Relaxed point defects in FePd (P4/mmm)

Each is one defect in a periodic cell, named by the atoms that it adds and removes. Nearby atoms may have rearranged, and its site needn't be the most stable one. Unless it was free, the lattice is the bulk crystal's, which may come from another functional.

One interstitial H atom (Fe24HPd24, net moment 76.3 μB), relaxed in r2SCAN with the lattice free:
49
Lattice="-5.7543 -5.7543 0 5.7543 0 -9.8889 23.0172 0 -19.7778" pbc="T T T"
Pd 20.137 -5.752 -26.677
Pd 23.006 -2.884 -26.677
Pd 21.575 -4.321 -24.732
Pd 24.444 -1.436 -24.732
Pd 20.137 -2.884 -22.797
Pd 23.015 -0.007 -22.797
Fe 15.826 -4.327 -21.232
Fe 18.699 -4.322 -21.234
Fe 18.699 -1.446 -21.234
Fe 21.575 -1.446 -21.234
Fe 17.26 -2.884 -19.787
Fe 20.137 -0.007 -19.787
Fe 23.015 -0.007 -19.787
Fe 12.945 -4.322 -18.341
Fe 15.821 -4.322 -18.341
Fe 15.821 -1.446 -18.341
Fe 18.694 -1.44 -18.342
Pd 11.515 -2.884 -16.788
Pd 14.383 -2.884 -16.777
Pd 14.383 -0.015 -16.788
Pd 17.26 -0.007 -16.778
Pd 10.076 -4.331 -14.843
Pd 12.946 -4.321 -14.843
Pd 12.946 -1.446 -14.843
Pd 15.82 -1.446 -14.843
Pd 8.629 -2.884 -12.882
Pd 11.515 -2.884 -12.898
Pd 11.506 -0.007 -12.908
Pd 14.383 -0.015 -12.898
Fe 4.313 -4.322 -11.345
Fe 7.186 -4.327 -11.343
Fe 7.186 -1.44 -11.343
Fe 10.072 -1.44 -11.343
Fe 5.752 -2.884 -9.898
Fe 8.629 -2.884 -9.902
Fe 8.629 -0.007 -9.898
Fe 11.506 -0.007 -9.898
Fe 1.431 -4.327 -8.453
Fe 4.318 -4.327 -8.453
Fe 4.318 -1.44 -8.453
Fe 7.191 -1.446 -8.452
Pd 2.874 -2.884 -6.914
Pd 5.752 -0.007 -6.889
Pd 1.427 -4.331 -4.954
H 2.874 -2.884 -4.954
Pd 4.322 -1.436 -4.954
Pd -2.88 -5.752 -3.009
Pd -0.012 -2.884 -3.009
Fe -2.88 -2.884 -0.005
